Relaxed structures from a DFT study of the aqueous oxidation of the Si-H bond of Si(SiH3)3-H (a cluster model of silicon) by HOCl; 3 further explicit waters, one-step oxidation

They can include metastable forms and fragments. Learned potentials proposed many of the starting structures.

The reactants' complex (1 Cl, 17 H, 4 O and 4 Si atoms, singlet), relaxed in B3LYP-D4 in a continuum of water:
26
pbc="F F F"
Si 0.24 -0.435 2.955
Si 0.294 -2.007 1.207
Si -1.578 -1.737 -0.178
Si 2.272 -1.892 -0.058
H 0.209 -3.37 1.809
O 0.964 1.063 0.119
Cl 2.24 2.117 0.52
O -1.864 2.22 -2.259
O 0.517 0.898 -2.677
O -1.177 2.459 0.35
H -0.742 0.645 2.679
H 1.573 0.18 3.179
H -0.173 -1.104 4.22
H -1.559 -2.725 -1.291
H -1.6 -0.375 -0.764
H -2.835 -1.933 0.594
H 2.013 -1.37 -1.423
H 3.291 -1.032 0.597
H 2.852 -3.256 -0.201
H 0.112 1.62 0.261
H -1.855 3.053 -2.754
H -1.035 1.75 -2.522
H 0.775 0.85 -1.733
H 0.421 -0.027 -2.953
H -1.533 2.424 -0.578
H -1.822 1.985 0.899

The products' complex (1 Cl, 17 H, 4 O and 4 Si atoms, singlet), relaxed in B3LYP-D4 in a continuum of water:
26
pbc="F F F"
Si 2.105 -0.53 0.414
Si -0.081 -0.427 1.285
Si 0.007 -0.052 3.606
Si -1.21 -2.437 0.842
H -0.58 1.713 0.6
O -0.966 0.79 0.519
Cl 0.355 3.486 0.631
O -0.018 2.967 -2.401
O -1.339 0.816 -2.046
O -0.167 -1.223 -3.101
H 2.071 -0.558 -1.073
H 2.767 -1.773 0.895
H 2.924 0.634 0.843
H 0.703 1.225 3.916
H 0.755 -1.168 4.245
H -1.361 0.001 4.189
H -0.479 -3.554 1.496
H -2.597 -2.394 1.376
H -1.276 -2.703 -0.62
H -0.795 1.666 -2.274
H 0.849 2.823 -2.813
H 0.178 3.209 -1.457
H -1.259 0.729 -1.036
H -0.867 0.008 -2.462
H 0.78 -1.207 -2.883
H -0.5 -2.038 -2.691
